Relaxed crystal structures

LaCuSiTe4 (P4/nmm), relaxed in r2SCAN+rVV10:
{"group": "P4/nmm", "origin": 2, "cell": {"a": 4.219, "c": 22.823}, "sites": [["La", "2c", 0.25, 0.25, 0.1094], ["Cu", "2c", 0.25, 0.25, 0.9496], ["Si", "2a", 0.75, 0.25, 0], ["Te", "2c", 0.25, 0.25, 0.514], ["Te", "2c", 0.25, 0.25, 0.8341], ["Te", "4f", 0.75, 0.25, 0.328]]}

LaCuSiTe4 (Ama2), relaxed in r2SCAN+rVV10:
{"group": "Ama2", "cell": {"a": 11.19, "b": 11.283, "c": 6.667}, "sites": [["La", "4a", 0, 0, 0], ["Si", "4b", 0.25, 0.2614, -0.0112], ["Cu", "4b", 0.25, 0.1296, 0.3863], ["Te", "8c", 0.0741, 0.2534, 0.225], ["Te", "4b", 0.25, 0.0799, 0.7613], ["Te", "4b", 0.25, 0.4231, 0.7289]]}

LaCuSiTe4 (I222), relaxed in r2SCAN+rVV10:
{"group": "I222", "cell": {"a": 8.138, "b": 7.76, "c": 6.558}, "sites": [["La", "2a", 0, 0, 0], ["Si", "2b", 0.5, 0, 0], ["Cu", "2d", 0, 0.5, 0], ["Te", "8k", 0.3232, 0.175, 0.2407]]}

LaCuSiTe4 (Cc), relaxed in r2SCAN+rVV10:
{"group": "Cc", "cell": {"a": 6.879, "b": 10.987, "c": 11.244, "beta": 89.79}, "sites": [["La", "4a", 0, 0.0014, 0], ["Si", "4a", 0.4014, 0.1411, 0.2488], ["Cu", "4a", 0.9095, 0.2683, 0.1293], ["Te", "4a", 0.2658, 0.245, 0.0678], ["Te", "4a", 0.2455, 0.2515, 0.421], ["Te", "4a", 0.7594, 0.088, 0.2455], ["Te", "4a", 0.7369, 0.4361, 0.2495]]}

LaCuSiTe4 (P-1), relaxed in r2SCAN+rVV10:
{"group": "P-1", "cell": {"a": 6.323, "b": 8.109, "c": 16.618, "alpha": 88.64, "beta": 88.82, "gamma": 90.69}, "sites": [["La", "2i", 0.2445, -0.0492, 0.1272], ["La", "2i", 0.7447, 0.5353, 0.1246], ["Cu", "2i", -0.0201, 0.6766, 0.498], ["Cu", "2i", 0.6892, 0.1531, 0.5528], ["Si", "2i", 0.9206, 0.8629, 0.3217], ["Si", "2i", 0.0325, 0.585, 0.3153], ["Te", "2i", 0.001, 0.7543, -0.0244], ["Te", "2i", 0.5001, 0.2465, 0.0229], ["Te", "2i", 0.7459, -0.0829, 0.1873], ["Te", "2i", 0.235, 0.5646, 0.1821], ["Te", "2i", 0.7244, -0.1006, 0.4556], ["Te", "2i", 0.2862, 0.5349, 0.4307], ["Te", "2i", 0.2427, 0.0407, 0.318], ["Te", "2i", 0.7412, 0.3828, 0.3052]]}

LaCuSiTeS3 (P-1), no spin, relaxed in r2SCAN+rVV10:
{"group": "P-1", "cell": {"a": 5.901, "b": 7.888, "c": 14.746, "alpha": 91.7, "beta": 91.22, "gamma": 89.14}, "sites": [["La", "2i", 0.2579, -0.0401, 0.1526], ["La", "2i", 0.7554, 0.5579, 0.1447], ["Cu", "2i", 0.0181, 0.8149, 0.5234], ["Cu", "2i", 0.3389, 0.3504, 0.5447], ["Si", "2i", 0.9358, 0.9182, 0.329], ["Si", "2i", 0.0974, 0.6451, 0.334], ["Te", "2i", 0.0008, 0.7521, -0.0289], ["Te", "2i", 0.5001, 0.248, 0.0306], ["S", "2i", 0.7595, -0.0831, 0.1969], ["S", "2i", 0.2576, 0.5996, 0.2037], ["S", "2i", 0.7223, -0.0617, 0.4423], ["S", "2i", 0.2701, 0.614, 0.4622], ["S", "2i", 0.1646, 0.1212, 0.3235], ["S", "2i", 0.7998, 0.4968, 0.3286]]}

LaCuSiTe4 (P2/c), relaxed in r2SCAN+rVV10:
{"group": "P2/c", "cell": {"a": 6.156, "b": 18.056, "c": 7.873, "beta": 91.39}, "sites": [["La", "4g", 0.2495, 0.1179, 0.4456], ["Cu", "2e", 0, 0.2578, 0.25], ["Cu", "2f", 0.5, 0.263, 0.25], ["Si", "4g", 0.06, 0.4277, 0.3917], ["Te", "2e", 0, 0.9777, 0.25], ["Te", "2f", 0.5, 0.9786, 0.25], ["Te", "4g", 0.7488, 0.176, 0.4474], ["Te", "4g", 0.2685, 0.3151, 0.4857], ["Te", "4g", 0.7362, 0.4498, 0.5746]]}

LaCuSiTe4 (P-1), no spin, relaxed in r2SCAN+rVV10:
{"group": "P-1", "cell": {"a": 6.126, "b": 18.135, "c": 7.897, "alpha": 88.92, "beta": 91.39, "gamma": 90.39}, "sites": [["La", "2i", 0.2509, 0.1177, 0.4402], ["La", "2i", 0.7522, 0.1188, 0.0502], ["Cu", "2i", 0.0239, 0.2578, 0.2425], ["Cu", "2i", 0.4768, 0.2636, 0.2388], ["Si", "2i", 0.0585, 0.4277, 0.3946], ["Si", "2i", 0.9375, 0.4281, 0.1118], ["Te", "2i", -0.0014, 0.9774, 0.2508], ["Te", "2i", 0.4985, 0.9782, 0.2509], ["Te", "2i", 0.7521, 0.1774, 0.4358], ["Te", "2i", 0.2544, 0.1737, 0.0426], ["Te", "2i", 0.2751, 0.3161, 0.4851], ["Te", "2i", 0.7378, 0.3148, 0.0168], ["Te", "2i", 0.7366, 0.4498, 0.5786], ["Te", "2i", 0.2645, 0.4498, 0.9296]]}

LaCuSiTe4 (P32), relaxed in r2SCAN+rVV10:
{"group": "P3_2", "cell": {"a": 6.633, "c": 16.71}, "sites": [["La", "3a", 0.4712, 0.0014, 0], ["Si", "3a", -0.0001, 0.2838, 0.167], ["Cu", "3a", 0.6393, 0.5551, 0.0853], ["Te", "3a", 0.9696, 0.4877, 0.0455], ["Te", "3a", 0.0468, 0.5533, 0.2797], ["Te", "3a", 0.333, 0.205, 0.169], ["Te", "3a", 0.6471, 0.8811, 0.1688]]}

LaCuSiTe4 (P4/nbm), relaxed in r2SCAN+rVV10:
{"group": "P4/nbm", "origin": 2, "cell": {"a": 7.868, "c": 6.814}, "sites": [["La", "2a", 0.25, 0.25, 0], ["Si", "2c", 0.75, 0.25, 0], ["Cu", "2d", 0.75, 0.25, 0.5], ["Te", "8m", 0.5762, 0.4238, 0.2455]]}

LaCuSiTe4 (Pnn2), relaxed in r2SCAN+rVV10:
{"group": "Pnn2", "cell": {"a": 11.254, "b": 10.998, "c": 6.877}, "sites": [["La", "2a", 0, 0, -0.0144], ["La", "2b", 0, 0.5, 0.5], ["Si", "4c", 0.2549, 0.1415, 0.3947], ["Cu", "4c", 0.1335, 0.2675, 0.9028], ["Te", "4c", 0.0728, 0.2441, 0.2587], ["Te", "4c", 0.4256, 0.2524, 0.2382], ["Te", "4c", 0.2513, 0.0885, 0.7529], ["Te", "4c", 0.25, 0.4369, 0.7298]]}

LaCuSiTe4 (P4/nbm), relaxed in r2SCAN+rVV10:
{"group": "P4/nbm", "origin": 2, "cell": {"a": 7.82, "c": 6.594}, "sites": [["La", "2a", 0.25, 0.25, 0], ["Cu", "2c", 0.75, 0.25, 0], ["Si", "2d", 0.75, 0.25, 0.5], ["Te", "8m", 0.5703, 0.4297, 0.2562]]}

LaCuSiTe4 (Ama2), no spin, relaxed in r2SCAN+rVV10:
{"group": "Ama2", "cell": {"a": 11.224, "b": 11.025, "c": 6.793}, "sites": [["La", "4a", 0, 0, 0], ["Si", "4b", 0.25, 0.1335, 0.3975], ["Cu", "4b", 0.25, 0.2527, 0.9995], ["Te", "8c", 0.0727, 0.2419, 0.2564], ["Te", "4b", 0.25, 0.0741, 0.7591], ["Te", "4b", 0.25, 0.4254, 0.742]]}

LaCuSiTe4 (Cc), relaxed in HSE06+D3:
{"group": "Cc", "cell": {"a": 6.737, "b": 10.772, "c": 11.06, "beta": 90.64}, "sites": [["La", "4a", 0, 0.0008, 0], ["Si", "4a", 0.4036, 0.1421, 0.2495], ["Cu", "4a", 0.9129, 0.2705, 0.129], ["Te", "4a", 0.2723, 0.2433, 0.0634], ["Te", "4a", 0.2385, 0.2549, 0.4172], ["Te", "4a", 0.7625, 0.085, 0.2468], ["Te", "4a", 0.7364, 0.4357, 0.2526]]}

LaCuSiTe4 (P4/nbm), relaxed in HSE06+D3:
{"group": "P4/nbm", "origin": 2, "cell": {"a": 7.699, "c": 6.695}, "sites": [["La", "2a", 0.25, 0.25, 0], ["Si", "2c", 0.75, 0.25, 0], ["Cu", "2d", 0.75, 0.25, 0.5], ["Te", "8m", 0.5723, 0.4277, 0.2469]]}

LaCuSiTe4 (Ama2), relaxed in r2SCAN+rVV10:
{"group": "Ama2", "cell": {"a": 11.099, "b": 6.836, "c": 11.025}, "sites": [["La", "4a", 0, 0, 0], ["Si", "4b", 0.25, 0.3977, 0.1275], ["Cu", "4b", 0.25, 0.9947, 0.243], ["Te", "8c", 0.0728, 0.2533, 0.2384], ["Te", "4b", 0.25, 0.756, 0.0647], ["Te", "4b", 0.25, 0.7435, 0.418]]}

LaCuSiTe4 (Cmm2), relaxed in r2SCAN+rVV10:
{"group": "Cmm2", "cell": {"a": 11.211, "b": 11.185, "c": 6.814}, "sites": [["La", "4c", 0.25, 0.25, 0], ["Cu", "4d", 0.115, 0, 0.083], ["Si", "2a", 0, 0, 0.5148], ["Si", "2b", 0, 0.5, 0.9908], ["Te", "4d", 0.184, 0, 0.7268], ["Te", "4d", 0.3308, 0, 0.2415], ["Te", "4e", 0, 0.1733, 0.2665], ["Te", "4e", 0, 0.3182, 0.7769]]}

LaCuSiTe4 (P-42m), no spin, relaxed in r2SCAN+rVV10:
{"group": "P-42m", "cell": {"a": 7.939, "c": 6.584}, "sites": [["La", "2e", 0.5, 0, 0], ["Cu", "1a", 0, 0, 0], ["Cu", "1b", 0.5, 0.5, 0.5], ["Si", "1c", 0, 0, 0.5], ["Si", "1d", 0.5, 0.5, 0], ["Te", "4n", 0.177, 0.177, 0.2608], ["Te", "4n", 0.3243, 0.3243, 0.7584]]}
